Relaxed surfaces of Ti29O14N21 (R-3)

Miller indices refer to the conventional cell with roughly a = 7.9 Å, c = 36.0 Å. A slab's termination, or an adsorbate's site, needn't be the most stable one. Unless it was free, the lattice is the bulk crystal's, which may come from another functional.

A (3 -1 -2 10) slab (105 N, 70 O and 145 Ti atoms), relaxed in r2SCAN:
320
Lattice="15.05 0 0 -4.15 20.4933 0 0 0 23.4164" pbc="T T F"
O -0.048 3.035 6.912
O -3.095 17.626 7.013
O -0.82 5.973 7.209
O -1.437 8.891 7.238
O -2.339 11.874 7.35
N 2.881 0.579 7.437
N 8.594 1.73 7.409
N 8.005 4.67 7.409
N 7.424 7.626 7.43
N 6.839 10.535 7.4
N 6.248 13.463 7.407
O -2.879 14.515 7.362
N 5.645 16.357 7.426
N 5.013 19.283 7.409
N 5.744 1.151 7.482
Ti 1.188 1.807 7.533
O 11.289 2.275 7.528
N 5.15 4.094 7.519
O 10.699 5.21 7.523
N 1.712 6.449 7.539
N 4.555 7.027 7.482
O 10.114 8.151 7.513
N 3.943 9.955 7.491
O 9.714 11.27 7.488
N 0.448 12.267 7.541
N 3.347 12.875 7.519
O 9.177 13.906 7.474
N 2.76 15.787 7.493
O 8.336 16.919 7.507
N 2.162 18.703 7.529
O 7.713 19.849 7.495
O 0.25 0.051 7.627
Ti 10.269 0.551 7.584
Ti 6.883 2.909 7.65
N 2.371 3.507 7.607
Ti 9.694 3.475 7.595
Ti 0.453 4.716 7.553
Ti 6.286 5.842 7.646
Ti 9.1 6.412 7.598
Ti 5.697 8.788 7.648
N 1.085 9.36 7.57
Ti 8.537 9.36 7.588
Ti 5.113 11.703 7.647
Ti 7.917 12.276 7.611
Ti 11.103 12.924 7.647
Ti 4.502 14.62 7.645
N -0.155 15.228 7.56
Ti 7.376 15.201 7.591
Ti 3.878 17.543 7.65
N -0.655 18.145 7.617
Ti 6.732 18.122 7.589
Ti -2.386 19.237 7.561
Ti 4.064 2.327 7.688
Ti 3.441 5.264 7.702
Ti -0.171 7.645 7.715
Ti 2.843 8.198 7.673
Ti -0.774 10.568 7.691
Ti 2.209 11.118 7.695
Ti -1.183 13.48 7.739
Ti 1.619 14.046 7.703
Ti -1.919 16.314 7.682
Ti 1.012 16.957 7.727
Ti 0.476 19.921 7.688
Ti 3.306 20.482 7.65
Ti 11.687 2.301 9.439
O 0.626 4.694 9.404
Ti 11.114 5.269 9.41
Ti 10.487 8.236 9.424
Ti 8.701 17.075 9.446
Ti 7.976 19.91 9.447
O 1.163 1.695 9.454
O -0.568 10.559 9.504
Ti 9.794 11.062 9.531
O 10.898 12.872 9.504
Ti 9.178 14.106 9.525
O -1.769 16.406 9.5
O -2.436 19.392 9.482
Ti 10.804 20.487 9.524
N 10.419 0.606 9.567
O 13.326 1.123 9.563
Ti 8.666 1.754 9.603
N 6.9 2.92 9.641
N 9.852 3.522 9.553
O 12.573 4.066 9.62
Ti 8.049 4.697 9.607
N 6.31 5.858 9.642
Ti 1.71 6.387 9.649
N 9.263 6.438 9.557
O 11.974 6.987 9.63
O 0.012 7.628 9.636
Ti 7.493 7.635 9.614
N 5.719 8.791 9.634
N 8.671 9.341 9.577
O 11.402 9.909 9.647
Ti 6.921 10.559 9.606
N 5.116 11.704 9.646
N 8.076 12.311 9.594
Ti 6.304 13.442 9.603
O -1.118 13.487 9.561
N 4.53 14.624 9.638
N 7.471 15.26 9.572
O 10.193 15.799 9.633
Ti 5.716 16.38 9.6
N 3.938 17.554 9.638
N 6.877 18.135 9.566
O 9.742 18.804 9.568
Ti 5.135 19.315 9.599
N 3.339 20.474 9.643
Ti 2.924 0.587 9.674
Ti 5.712 1.153 9.699
N 3.972 2.349 9.707
Ti 2.203 3.514 9.728
Ti 5.115 4.081 9.705
N 3.395 5.235 9.704
Ti 4.544 7.013 9.669
N 2.807 8.183 9.671
Ti 1.111 9.413 9.667
Ti 3.936 9.958 9.676
N 2.211 11.137 9.71
Ti 3.333 12.869 9.714
N 1.588 14.035 9.692
Ti 2.751 15.786 9.694
N 0.989 16.968 9.703
Ti -0.755 18.148 9.747
Ti 2.142 18.711 9.704
N 0.428 19.876 9.716
Ti 0.485 12.262 9.777
Ti -0.128 15.228 9.835
O 15.028 0.006 11.533
N 11.645 2.368 11.592
Ti 9.887 3.531 11.643
Ti 12.874 4.201 11.624
N 11.049 5.273 11.593
Ti 12.128 7.026 11.634
N 10.458 8.224 11.603
Ti 11.722 9.931 11.632
N 9.89 11.144 11.613
Ti 11.09 12.907 11.612
N 9.299 14.07 11.619
Ti 10.516 15.824 11.569
N 8.692 16.996 11.591
Ti 6.899 18.158 11.65
N 8.08 19.926 11.594
O 3.03 0.618 11.692
Ti 10.429 0.568 11.665
Ti 13.366 1.24 11.679
N 8.713 1.765 11.709
Ti 6.978 2.914 11.737
O 14.377 2.926 11.687
O 2.438 3.545 11.681
N 8.116 4.69 11.706
O -1.138 5.958 11.681
O 1.69 6.53 11.717
Ti 9.294 6.453 11.651
Ti 0 7.619 11.708
N 7.525 7.619 11.708
O -1.69 8.709 11.699
O 1.138 9.281 11.736
Ti 8.713 9.384 11.656
N 6.934 10.549 11.71
O 12.611 11.694 11.735
O 0.673 12.313 11.729
Ti 8.072 12.324 11.68
N 6.337 13.474 11.707
Ti 1.684 13.998 11.738
O 12.02 14.62 11.725
Ti 7.52 15.234 11.655
N 5.76 16.405 11.708
Ti 1.054 17.018 11.735
O 11.424 17.54 11.7
O -0.524 18.192 11.716
Ti 9.846 18.714 11.681
N 5.14 19.327 11.708
Ti 7.53 0.004 11.762
N 5.751 1.168 11.798
Ti 3.96 2.332 11.805
N 5.16 4.094 11.804
Ti 3.328 5.308 11.784
Ti 6.337 5.854 11.76
N 4.592 7.014 11.813
Ti 2.922 8.213 11.782
Ti 5.756 8.786 11.766
N 4 9.965 11.823
Ti 2.176 11.038 11.793
Ti 5.163 11.707 11.773
N 3.405 12.87 11.825
Ti 4.621 14.671 11.751
N 2.82 15.806 11.822
Ti 4.001 17.574 11.767
N 2.208 18.736 11.825
Ti 0.384 19.907 11.848
O 0.022 15.233 11.884
Ti 0.128 0.011 13.581
Ti -0.485 2.976 13.639
N 13.462 1.204 13.724
Ti 11.717 2.369 13.703
N 12.839 4.101 13.706
Ti 11.114 5.281 13.741
Ti -1.111 5.825 13.75
N 12.243 7.055 13.746
Ti 10.506 8.225 13.748
N 11.655 10.003 13.713
Ti 9.935 11.158 13.711
Ti -2.203 11.724 13.688
N 11.078 12.889 13.709
Ti 9.338 14.085 13.718
Ti -2.924 14.651 13.742
N 10.472 15.856 13.701
Ti 8.758 17.021 13.713
Ti -3.395 17.583 13.669
N 9.911 18.763 13.713
Ti 8.149 19.946 13.722
N 10.52 0.615 13.779
Ti 8.746 1.796 13.813
N 6.974 2.928 13.823
N 9.934 3.534 13.77
Ti 8.129 4.679 13.811
O 3.648 5.329 13.769
N 6.379 5.897 13.84
N 9.331 6.447 13.782
O -0.012 7.611 13.78
Ti 7.557 7.603 13.802
O 3.076 8.251 13.787
Ti -1.71 8.851 13.767
N 8.74 9.38 13.775
Ti 7.001 10.541 13.81
O 2.477 11.172 13.796
N 8.15 12.318 13.775
Ti 6.384 13.485 13.813
N 4.631 14.632 13.85
N 7.561 15.258 13.774
Ti 5.765 16.417 13.818
O 1.158 16.927 13.848
N 6.962 18.177 13.778
Ti 5.184 19.352 13.816
O 0.707 19.933 13.784
N 3.429 20.471 13.845
Ti 5.872 1.132 13.892
O 1.118 1.751 13.855
O 4.152 2.367 13.912
Ti 5.256 4.176 13.885
O 0.568 4.68 13.913
N 5.787 8.801 13.859
N 5.198 11.716 13.864
O 1.724 14.115 13.853
Ti 0.096 15.245 13.893
O -1.714 16.339 13.935
N 4.023 17.597 13.85
O -2.38 19.326 13.916
Ti 4.563 7.002 13.993
Ti 3.936 9.97 14.007
O -0.626 10.544 14.013
Ti 3.363 12.938 13.977
O -1.163 13.544 13.962
Ti 2.924 15.822 13.969
Ti 2.199 18.657 13.971
Ti 13.43 1.193 15.713
Ti 1.183 1.758 15.677
Ti 12.841 4.12 15.722
Ti 0.774 4.67 15.725
Ti 12.207 7.04 15.743
Ti 0.171 7.594 15.702
Ti 11.609 9.975 15.714
Ti 10.986 12.911 15.729
Ti 10.424 15.81 15.729
Ti 9.888 18.775 15.69
Ti -2.231 19.418 15.735
Ti 7.674 0.038 15.826
Ti 10.548 0.619 15.772
Ti 3.947 2.314 15.77
Ti 7.133 2.963 15.805
Ti 9.937 3.535 15.77
N -1.085 5.878 15.846
Ti 6.513 5.878 15.828
Ti 9.353 6.45 15.769
Ti 5.95 8.827 15.819
Ti 8.764 9.396 15.771
N -2.371 11.731 15.809
Ti 5.356 11.763 15.822
Ti 8.167 12.329 15.767
Ti 4.781 14.687 15.833
O -0.25 15.188 15.79
Ti 7.594 15.25 15.766
N -3.495 17.587 15.8
Ti 4.168 17.61 15.827
Ti 7.022 18.189 15.767
N 0.155 0.01 15.856
O 5.873 1.332 15.942
N 11.703 2.364 15.897
N -0.448 2.971 15.875
O 5.335 3.968 15.929
N 11.107 5.283 15.926
O 4.936 7.087 15.904
N 10.495 8.211 15.935
N -1.712 8.79 15.878
O 4.351 10.028 15.894
Ti -0.453 10.523 15.864
N 9.9 11.145 15.897
O 3.761 12.963 15.888
Ti -1.188 13.431 15.883
N 9.306 14.087 15.934
O 3.187 15.883 15.922
Ti -1.764 16.495 15.855
N 8.738 17.029 15.888
O 2.564 18.813 15.91
N 8.14 19.944 15.923
N 8.802 1.776 16.01
N 8.211 4.703 16.016
N 7.626 7.612 15.986
N 7.045 10.569 16.007
N 6.456 13.508 16.007
N -2.881 14.66 15.979
N 5.887 16.448 16.007
N 5.255 19.375 15.99
O 2.879 0.724 16.055
O 2.339 3.365 16.067
O 1.437 6.347 16.178
O 0.82 9.265 16.207
O -1.055 18.106 16.404
O 0.048 12.204 16.504

A (0001) slab (42 N, 28 O and 58 Ti atoms), relaxed in r2SCAN:
128
Lattice="7.903 0 0 0 13.6884 0 0 0 26.6677" pbc="T T F"
Ti 7.895 0 7.717
O 0.574 1.636 8.484
O 1.136 12.385 8.489
O 6.188 13.352 8.483
O 3.384 0.643 8.704
O 5.656 2.587 8.699
O 2.82 3.578 8.693
O 7.902 4.565 8.697
O 5.086 5.545 8.691
O 2.262 6.513 8.688
O 7.338 7.492 8.704
O 4.533 8.476 8.694
O 1.695 9.462 8.706
O 6.768 10.442 8.71
O 3.961 11.41 8.707
Ti 3.951 2.29 9.641
Ti 1.109 3.203 9.613
Ti 6.206 4.221 9.64
Ti 3.391 5.192 9.63
Ti 0.588 6.184 9.586
Ti 5.639 7.155 9.616
Ti 0.002 9.132 9.639
Ti 5.053 10.094 9.598
Ti 2.219 11.135 9.615
Ti 4.576 13.058 9.616
Ti 1.732 0.333 9.727
Ti 6.769 1.305 9.717
Ti 2.804 8.157 9.655
Ti 7.334 12.044 9.729
N 5.064 0.964 10.892
N 2.267 1.972 10.884
N 7.348 2.947 10.886
N 4.522 3.908 10.864
N 1.685 4.882 10.859
N 6.772 5.87 10.868
N 3.955 6.85 10.866
N 1.12 7.813 10.86
N 6.206 8.809 10.871
N 3.391 9.789 10.863
N 0.582 10.741 10.889
N 5.63 11.734 10.892
N 2.845 12.694 10.885
N 0 13.683 10.931
Ti 3.354 0.638 12.102
Ti 0.575 1.637 12.116
Ti 5.645 2.602 12.098
Ti 2.835 3.592 12.103
Ti 0.001 4.577 12.118
Ti 5.049 5.528 12.113
Ti 2.263 6.54 12.109
Ti 7.349 7.497 12.114
Ti 4.537 8.458 12.131
Ti 1.719 9.435 12.107
Ti 6.785 10.45 12.112
Ti 3.946 11.389 12.132
Ti 1.119 12.375 12.138
Ti 6.209 13.373 12.16
N 1.691 0.328 13.349
N 6.776 1.307 13.343
N 3.951 2.281 13.334
N 1.127 3.256 13.324
N 6.212 4.235 13.319
N 3.387 5.213 13.335
N 0.569 6.193 13.318
N 5.653 7.165 13.33
N 2.821 8.15 13.34
N 0 9.126 13.334
N 5.082 10.102 13.327
N 2.25 11.086 13.338
N 7.334 12.059 13.349
N 4.516 13.039 13.332
Ti 1.694 4.878 14.508
Ti 6.784 5.876 14.53
Ti 3.957 6.862 14.536
Ti 3.366 9.793 14.536
Ti 5.068 0.971 14.565
Ti 2.258 1.961 14.57
Ti 7.328 2.926 14.552
Ti 4.549 3.925 14.566
Ti 1.118 7.802 14.555
Ti 6.184 8.816 14.56
Ti 0.554 10.754 14.553
Ti 5.64 11.711 14.559
Ti 2.854 12.723 14.555
Ti 7.902 13.675 14.55
N 0 4.568 15.737
N 3.381 0.655 15.804
N 0.555 1.616 15.782
N 5.636 2.591 15.784
N 2.839 3.598 15.775
N 5.058 5.557 15.782
N 2.273 6.517 15.776
N 7.321 7.51 15.779
N 4.512 8.462 15.805
N 1.697 9.442 15.797
N 6.783 10.439 15.808
N 3.948 11.401 15.802
N 1.131 12.381 15.8
N 6.218 13.37 15.808
Ti 6.171 4.23 16.941
Ti 0.569 6.207 16.939
Ti 1.697 0.342 17.028
Ti 3.952 2.272 17.027
Ti 1.134 3.257 16.95
Ti 7.901 9.119 17.028
Ti 5.099 10.095 17.012
Ti 4.511 13.059 17.037
Ti 6.794 1.36 17.055
Ti 3.327 5.194 17.052
Ti 5.684 7.116 17.052
Ti 2.85 8.157 17.07
Ti 2.264 11.096 17.052
Ti 7.315 12.067 17.082
O 5.083 0.984 17.975
O 2.247 1.976 17.969
O 4.519 3.92 17.963
O 3.942 6.841 17.961
O 1.135 7.809 17.958
O 6.208 8.789 17.962
O 3.37 9.775 17.973
O 0.565 10.759 17.964
O 5.641 11.738 17.979
O 2.817 12.706 17.976
O 0.001 13.686 17.97
O 7.329 2.927 18.183
O 1.715 4.899 18.185
O 6.767 5.867 18.178
Ti 0.008 4.563 18.95

A (0001) slab (21 N, 14 O and 29 Ti atoms), relaxed in r2SCAN with the first 28 atoms held:
64
Lattice="7.903 0 0 -3.9515 6.8442 0 0 0 25.4641" pbc="T T F"
N 0 0 10.894
N 5.064 0.962 10.874
N 2.253 1.978 10.874
N -0.555 2.946 10.875
N 4.538 3.904 10.874
N 1.677 4.891 10.875
N -1.123 5.851 10.875
Ti 3.368 0.644 12.08
Ti 0.608 1.618 12.146
Ti 5.661 2.595 12.08
Ti 2.825 3.606 12.08
Ti 0 4.563 12.101
Ti -2.854 5.509 12.146
Ti 2.246 6.561 12.146
N 1.697 0.319 13.343
N 6.778 1.311 13.343
N 3.951 2.281 13.334
N 1.125 3.252 13.325
N -1.697 4.244 13.325
N 3.379 5.215 13.343
N 0.573 6.192 13.325
Ti -0.608 2.944 14.522
Ti 1.705 4.846 14.522
Ti -1.098 5.898 14.522
Ti 0 0 14.567
Ti 5.078 0.957 14.588
Ti 2.242 1.968 14.588
Ti 4.535 3.919 14.588
Ti 0 0 7.711
O 0.566 1.643 8.468
O -2.812 5.532 8.468
O 2.245 6.513 8.468
O 3.379 0.644 8.689
O 5.656 2.604 8.689
O 2.82 3.596 8.689
O 0 4.563 8.69
Ti 3.951 2.281 9.648
Ti 1.107 3.212 9.596
Ti -1.723 4.28 9.596
Ti 0.616 6.197 9.596
Ti 1.727 0.336 9.712
Ti 6.748 1.327 9.712
Ti 3.379 5.181 9.712
N 3.378 0.652 15.806
N 0.551 1.633 15.8
N 5.649 2.6 15.806
N 2.826 3.593 15.806
N 0 4.563 15.781
N -2.813 5.551 15.8
N 2.262 6.505 15.8
Ti 1.71 0.29 17.048
Ti 6.797 1.336 17.048
Ti 3.951 2.281 17.025
Ti 1.144 3.244 17.044
Ti -1.714 4.232 17.044
Ti 3.347 5.219 17.048
Ti 0.57 6.212 17.044
O 0 0 17.958
O 5.088 0.973 17.961
O 2.25 1.951 17.961
O -0.56 2.951 17.975
O 4.516 3.92 17.961
O 1.676 4.883 17.975
O -1.116 5.854 17.975

A (2-1-16) slab (84 N, 56 O and 116 Ti atoms), relaxed in r2SCAN:
256
Lattice="13.6884 0 0 4.5628 14.3416 0 0 0 28.7593" pbc="T T F"
O 8.246 12.333 7.174
Ti 6.537 11.521 7.542
N 5.04 10.194 7.554
O 5.408 12.928 7.791
N 15.531 7.584 8.01
Ti 3.394 8.974 7.955
N 15.867 10.486 8.049
Ti 3.794 11.752 8.089
Ti 13.866 6.39 8.345
O 16.203 13.229 8.282
O 9.118 2.791 8.364
N 12.268 4.992 8.399
N 12.662 7.881 8.466
Ti 14.302 9.18 8.474
Ti 14.643 12.032 8.542
N 12.953 10.8 8.559
O 13.296 13.506 8.747
Ti 10.633 3.828 8.78
N 9.446 5.294 8.918
Ti 11.077 6.607 8.875
Ti 11.401 9.447 8.944
Ti 8.772 12.582 8.886
N 9.745 8.164 8.953
Ti 11.715 12.361 8.99
O 6.105 2.64 9.143
N 10.098 11.065 9.054
O 10.301 13.951 9.134
Ti 7.759 3.712 9.226
Ti 8.185 6.804 9.347
N 6.568 5.414 9.374
Ti 8.516 9.715 9.387
N 7.143 11.388 9.428
N 6.854 8.374 9.458
Ti 4.649 1.35 9.582
O 3.459 2.882 9.604
Ti 5.576 9.942 9.624
O 7.651 14.273 9.563
Ti 4.974 4.191 9.805
Ti 5.29 6.993 9.79
Ti 5.954 13.159 9.786
O 14.247 3.333 9.937
N 3.64 5.681 9.877
N 3.901 8.681 9.857
Ti 2.374 7.242 10.021
N 4.217 11.717 9.968
O 13.685 0.142 10.146
Ti 2.195 4.25 10.242
Ti 16.259 10.353 10.208
Ti 16.622 13.447 10.229
Ti 12.977 4.52 10.285
N 14.367 6.029 10.258
N 14.645 9.033 10.406
N 14.975 12.039 10.47
O 10.72 0.462 10.607
O 11.151 3.602 10.637
Ti 13.041 7.71 10.621
Ti 13.34 10.713 10.721
Ti 13.643 13.762 10.659
N 11.4 6.436 10.805
N 11.712 9.379 10.886
N 12.073 12.339 10.923
O 8.173 3.881 11.009
Ti 9.776 5.137 11.001
O 7.811 0.777 11.105
Ti 10.057 8.052 11.121
Ti 10.394 11.074 11.216
Ti 10.748 13.901 11.192
N 8.468 6.714 11.337
N 8.773 9.685 11.344
O 4.906 1.203 11.44
N 9.097 12.661 11.382
Ti 7.486 11.33 11.518
O 5.262 4.221 11.605
Ti 6.919 5.374 11.572
Ti 7.131 8.33 11.619
Ti 7.827 14.234 11.657
N 5.546 6.972 11.753
N 5.861 9.994 11.768
N 6.162 12.986 11.829
Ti 4.252 8.654 11.932
O 1.965 1.393 12.045
O 2.319 4.496 12.043
Ti 4.535 11.633 12.042
Ti 0.278 0.324 12.123
Ti 3.944 5.701 12.117
N 2.615 7.276 12.166
Ti 14.58 5.963 12.326
N 16.627 10.289 12.282
N 16.963 13.292 12.297
O 12.954 4.729 12.396
O 12.641 1.844 12.486
Ti 15.018 8.937 12.467
Ti 15.326 11.976 12.518
Ti 11.076 0.488 12.581
Ti 11.426 3.466 12.67
N 13.39 7.643 12.718
N 13.691 10.616 12.776
N 13.992 13.619 12.785
O 9.876 2.146 12.913
Ti 11.769 6.385 12.85
Ti 8.2 0.998 13.027
O 10.193 5.031 13.013
Ti 12.063 9.249 12.951
Ti 12.374 12.301 12.968
N 10.424 7.95 13.206
N 10.759 10.917 13.223
N 11.078 13.921 13.264
Ti 5.217 1.21 13.444
Ti 8.896 6.496 13.367
Ti 9.109 9.588 13.41
O 6.847 2.323 13.45
O 7.198 5.508 13.495
Ti 9.432 12.536 13.524
N 7.507 8.265 13.667
N 7.811 11.241 13.67
N 8.145 14.243 13.731
Ti 5.901 6.963 13.782
Ti 2.272 1.653 13.909
O 3.902 2.636 13.937
Ti 6.155 9.964 13.879
Ti 6.522 12.917 13.898
O 4.246 5.748 14.105
N 4.553 8.585 14.073
N 4.887 11.575 14.14
N 0.672 0.207 14.19
Ti 2.878 7.286 14.249
O 14.981 6.135 14.325
O 0.988 2.951 14.434
Ti 3.258 10.244 14.379
Ti 17.274 13.184 14.38
Ti 13.092 1.8 14.51
N 15.298 8.879 14.569
N 15.645 11.852 14.619
N 11.417 0.501 14.686
O 11.724 3.338 14.654
O 12.068 6.45 14.822
Ti 13.698 7.433 14.85
Ti 14.011 10.51 14.861
Ti 14.377 13.464 14.881
Ti 10.069 2.123 14.977
N 12.387 9.185 15.028
N 8.463 0.821 15.092
N 12.721 12.187 15.089
Ti 11.1 10.892 15.236
O 8.772 3.579 15.264
O 9.122 6.763 15.309
Ti 10.753 7.876 15.316
Ti 11.424 13.84 15.35
Ti 7.074 2.59 15.392
N 9.454 9.507 15.496
N 9.774 12.51 15.537
N 5.546 1.137 15.553
O 5.777 4.055 15.746
Ti 7.77 8.088 15.732
O 6.094 6.94 15.846
Ti 8.159 11.127 15.791
Ti 8.47 14.179 15.808
Ti 4.2 2.701 15.909
N 2.579 1.443 16.042
N 6.541 9.809 15.974
N 6.842 12.812 15.984
Ti 4.544 5.62 16.09
Ti 4.893 8.598 16.179
Ti 5.206 11.452 16.241
Ti 0.951 0.149 16.292
O 3.328 7.242 16.273
Ti 1.39 3.123 16.434
O 3.016 4.357 16.363
N 3.57 10.136 16.462
N 17.594 13.139 16.477
N 13.355 1.81 16.594
Ti 12.025 3.385 16.642
Ti 15.691 8.762 16.637
O 13.651 4.59 16.716
O 14.005 7.693 16.714
Ti 15.997 11.795 16.717
Ti 11.718 0.432 16.828
N 14.371 10.442 16.93
N 10.424 2.114 17.006
N 14.672 13.433 16.991
Ti 8.839 0.756 17.14
Ti 12.706 9.194 17.102
Ti 9.051 3.712 17.187
O 10.707 4.865 17.154
Ti 13.047 12.098 17.241
O 11.064 7.883 17.319
N 7.501 2.372 17.422
N 11.436 10.767 17.377
N 11.759 13.742 17.415
Ti 10.139 12.353 17.544
Ti 5.913 1.034 17.638
Ti 9.785 9.527 17.567
O 7.797 5.205 17.75
O 8.159 8.309 17.654
Ti 6.194 3.949 17.758
N 8.46 11.088 17.837
N 8.82 14.049 17.874
N 4.57 2.65 17.954
Ti 7.192 12.715 18.038
Ti 2.928 1.376 18.138
O 4.819 5.484 18.122
Ti 6.889 9.665 18.1
O 5.25 8.624 18.152
N 5.557 11.389 18.289
N 1.324 0.053 18.353
N 1.603 3.057 18.502
Ti 2.992 4.566 18.475
Ti 13.775 4.836 18.517
Ti 3.911 9.981 18.53
O 15.973 8.944 18.613
Ti 4.274 13.075 18.551
Ti 13.596 1.844 18.739
O 15.411 5.753 18.822
N 16.316 11.71 18.791
N 12.069 0.405 18.902
N 12.33 3.406 18.882
Ti 10.68 2.093 18.969
Ti 10.996 4.895 18.955
Ti 14.578 10.269 18.973
Ti 14.957 13.485 19.135
O 12.511 6.204 19.155
Ti 11.32 7.736 19.178
O 12.881 9.155 19.197
N 9.116 0.712 19.301
N 13.39 12.039 19.331
Ti 7.785 2.282 19.412
N 9.402 3.673 19.385
Ti 12.017 13.713 19.372
Ti 8.211 5.374 19.533
O 9.865 6.446 19.616
O 10.231 9.476 19.625
N 10.435 12.363 19.706
N 6.225 0.922 19.806
N 6.524 3.792 19.842
Ti 8.818 11.067 19.769
Ti 9.132 13.981 19.816
Ti 4.893 2.479 19.884
Ti 11.761 10.846 19.873
Ti 5.337 5.258 19.979
O 7.236 9.921 20.012
Ti 5.889 11.395 20.217
N 7.579 12.628 20.2
N 3.308 1.205 20.293
Ti 6.231 14.248 20.286
Ti 2.104 2.697 20.414
N 3.701 4.094 20.361
O 6.852 6.295 20.395
O 4.329 10.198 20.477
N 14.128 1.502 20.749
Ti 16.739 11.676 20.671
N 4.666 12.942 20.71
Ti 12.576 0.112 20.805
O 15.125 10.499 20.969
Ti 13.995 11.907 21.217
N 15.492 13.233 21.205
O 12.287 11.095 21.585
